Relaxed point defects in ThUCu4Si4 (P4/mmm)

Each is one defect in a periodic cell, named by the atoms that it adds and removes. Nearby atoms may have rearranged, and its site needn't be the most stable one. Unless it was free, the lattice is the bulk crystal's, which may come from another functional.

One Cu vacancy (Cu31Si32Th8U8), relaxed in r2SCAN:
79
Lattice="4.0848 4.0848 9.8571 0 0 -19.7143 -16.2431 -0.0961 -9.8571" pbc="T T T"
Si -12.186 -0.064 -23.455
Cu -14.224 -0.079 -22.191
Cu -10.152 -0.06 -22.182
Cu -12.18 1.975 -22.178
Si -10.145 1.974 -20.921
Th -12.183 -0.07 -19.716
Th -4.06 -0.017 -19.712
Th -0.001 0.02 -19.664
Si -10.141 1.965 -18.507
Si -6.078 1.996 -18.505
Cu -4.039 2.006 -17.252
Cu -10.152 -0.06 -17.242
Cu -6.096 -0.033 -17.243
Cu -12.175 1.963 -17.236
Cu -8.113 1.984 -17.242
Cu -10.119 3.995 -17.244
Si -16.239 -0.095 -15.966
Si -12.18 -0.072 -15.965
Si 0.005 0.057 -16.01
Si -8.091 4.012 -15.964
U -14.187 1.933 -14.782
U -10.156 1.98 -14.785
U -6.07 1.987 -14.782
U -2.007 2.025 -14.83
Si -8.119 -0.046 -13.597
Si -12.162 3.981 -13.631
Si -4.033 4.029 -13.598
Cu 0.012 2.031 -12.35
Cu -14.223 -0.078 -12.316
Cu -10.152 -0.06 -12.325
Cu -2.025 -0.012 -12.33
Cu -12.169 1.96 -12.326
Cu -8.106 1.988 -12.324
Cu -4.038 1.99 -12.321
Cu -1.995 4.043 -12.333
Si -14.191 1.949 -11.05
Si -10.14 1.972 -11.067
Si -6.074 1.991 -11.064
Si -2.01 2.015 -11.065
Si 2.034 2.045 -11.065
Th -12.183 -0.067 -9.855
Th -12.158 3.981 -9.856
Th -4.036 4.035 -9.858
Si -10.141 1.969 -8.648
Si -6.078 2 -8.649
Si -2.014 2.025 -8.65
Si 2.038 2.037 -8.65
Cu -10.152 -0.06 -7.383
Cu -6.101 -0.03 -7.386
Cu -2.027 -0.007 -7.388
Cu -12.179 1.958 -7.395
Cu -8.105 1.98 -7.385
Cu -4.044 2.001 -7.378
Cu 0.012 2.03 -7.384
Cu -10.124 3.998 -7.386
Cu 2.051 4.068 -7.387
Si -8.128 -0.047 -6.107
Si -4.039 4.036 -6.108
Si 0.02 4.059 -6.109
U -10.15 1.977 -4.924
U -6.064 1.985 -4.928
U -2.032 2.032 -4.925
Si -4.059 -0.016 -3.774
Si -0.006 0.007 -3.746
Si -8.1 4.01 -3.74
Si 0.03 4.053 -3.746
Cu -2.037 -0.012 -2.473
Cu -8.113 1.977 -2.467
Cu -4.05 2.004 -2.469
Cu -1.996 4.042 -2.459
Cu 0.011 2.03 -2.448
Si -6.079 1.992 -1.21
Si -2.029 2.015 -1.192
Th -4.036 4.032 0.003
Th 0.025 4.041 0.05
Si -1.959 2.02 1.244
Si 1.985 2.041 1.243
Si 0.02 4.003 3.705
U 2.031 2.035 4.885
